Relaxed structures: P21/c Pd7Se2(001) on F-43m AlSb(100)

5 cells of Pd7Se2(001) on 8 of AlSb(100), with [2-10] along [001]; the film is strained by +2.8% and −1.0% in the plane and −1.1% along its normal. The learned potential PET-MAD placed the film on the substrate, for up to three pairs of terminations. DFT then relaxed up to 6 Å on each side of the interface, with the rest of the substrate held and the rest of the film rigid, and the same atoms of each slab alone.

The strained slab of P21/c Pd7Se2(001) alone (105 Pd and 30 Se atoms), relaxed in r2SCAN+rVV10:
135
Lattice="8.7189 8.7189 0 -8.7189 8.7189 0 0 0 26.88" pbc="T T F"
Se -1.918 4.954 6.751
Se 5.057 8.44 6.75
Se -0.175 10.185 6.751
Se -5.406 11.927 6.751
Se 1.569 15.415 6.751
Pd 1.267 2.943 8
Pd -3.965 4.687 8
Pd 2.915 5.298 7.993
Pd -2.316 7.042 7.996
Pd 3.011 8.175 8
Pd -7.548 8.786 7.993
Pd -2.221 9.919 8.001
Pd 4.658 10.529 7.994
Pd -0.573 12.274 7.995
Pd -0.476 15.15 8.001
Pd 0.026 5.427 8.136
Pd -5.205 7.171 8.135
Pd 7.001 8.915 8.135
Pd 1.77 10.659 8.136
Pd -3.462 12.403 8.135
Pd -1.645 3.13 8.411
Pd 5.33 6.618 8.411
Pd 0.099 8.362 8.411
Pd -5.133 10.106 8.412
Pd 1.843 13.593 8.412
Se -0.183 1.493 9.484
Se 1.562 6.725 9.484
Se -3.671 8.468 9.486
Se 3.305 11.955 9.485
Se -1.928 13.7 9.485
Pd 3.198 3.624 10.023
Pd -2.034 5.366 10.024
Pd 4.941 8.855 10.024
Pd -0.29 10.598 10.024
Pd 1.454 15.831 10.023
Pd 0.389 3.778 10.439
Pd -4.842 5.522 10.439
Pd 2.133 9.01 10.439
Pd -3.099 10.754 10.439
Pd -1.355 15.985 10.439
Pd 3.588 6.505 10.885
Pd -1.643 8.248 10.884
Pd -6.874 9.993 10.884
Pd 5.332 11.736 10.885
Pd 0.101 13.48 10.884
Pd 0.223 6.263 11.548
Pd -5.009 8.007 11.549
Pd 7.198 9.751 11.549
Pd 1.966 11.494 11.549
Pd -3.265 13.238 11.549
Se -1.466 4.301 12.138
Se 5.509 7.788 12.137
Se 0.278 9.531 12.138
Se -4.954 11.275 12.137
Se 2.021 14.763 12.137
Pd 2.288 4.551 12.359
Pd -2.943 6.295 12.359
Pd 4.032 9.783 12.359
Pd -1.199 11.526 12.359
Pd 0.545 16.758 12.359
Pd 0.223 2.627 12.906
Pd 1.967 7.858 12.906
Pd -3.264 9.602 12.906
Pd 3.711 13.089 12.906
Pd -1.521 14.833 12.906
Pd -2.63 2.807 13.728
Pd 4.345 6.295 13.728
Pd -0.886 8.038 13.728
Pd -6.118 9.782 13.728
Pd 0.857 13.27 13.728
Pd -0.401 5.253 14.277
Pd -5.632 6.997 14.277
Pd 6.574 8.741 14.277
Pd 1.343 10.484 14.277
Pd -3.888 12.228 14.277
Se 0.253 0.71 14.512
Se 1.997 5.941 14.512
Se -3.235 7.685 14.512
Se 3.74 11.173 14.512
Se -1.491 12.916 14.512
Pd 2.026 3.469 14.968
Pd -3.205 5.212 14.968
Pd 3.77 8.7 14.968
Pd -1.461 10.444 14.968
Pd 0.282 15.675 14.968
Pd -0.682 2.852 15.647
Pd 6.293 6.34 15.647
Pd 1.062 8.083 15.647
Pd -4.169 9.827 15.647
Pd 2.806 13.315 15.647
Pd 3.806 5.239 16.249
Pd -1.425 6.983 16.249
Pd -6.656 8.727 16.249
Pd 5.55 10.47 16.249
Pd 0.319 12.214 16.249
Pd 0.978 5.391 16.744
Pd -4.253 7.135 16.744
Pd 7.953 8.879 16.744
Pd 2.722 10.623 16.744
Pd -2.509 12.367 16.744
Se -1.545 4.575 17.241
Se 5.431 8.063 17.241
Se 0.199 9.807 17.241
Se -5.032 11.55 17.241
Se 1.943 15.038 17.241
Pd 1.299 2.4 17.395
Pd -3.932 4.144 17.395
Pd 3.043 7.632 17.395
Pd -2.188 9.375 17.395
Pd -0.444 14.607 17.395
Pd -1.445 2.264 18.48
Pd 5.53 5.751 18.48
Pd 0.299 7.495 18.48
Pd -4.932 9.239 18.48
Pd 2.043 12.726 18.48
Pd 2.918 4.622 18.835
Pd -2.313 6.366 18.835
Pd -7.545 8.11 18.835
Pd 4.662 9.854 18.835
Pd -0.569 11.598 18.835
Pd 0.079 4.471 19.15
Pd -5.152 6.215 19.15
Pd 7.054 7.959 19.15
Pd 1.823 9.703 19.15
Pd -3.408 11.447 19.15
Pd 1.858 2.169 19.892
Pd -3.373 3.913 19.892
Pd 3.602 7.401 19.892
Pd -1.629 9.144 19.892
Pd 0.115 14.376 19.892
Se -0.203 0.968 20.131
Se 1.541 6.199 20.131
Se -3.691 7.943 20.131
Se 3.284 11.43 20.131
Se -1.947 13.174 20.131
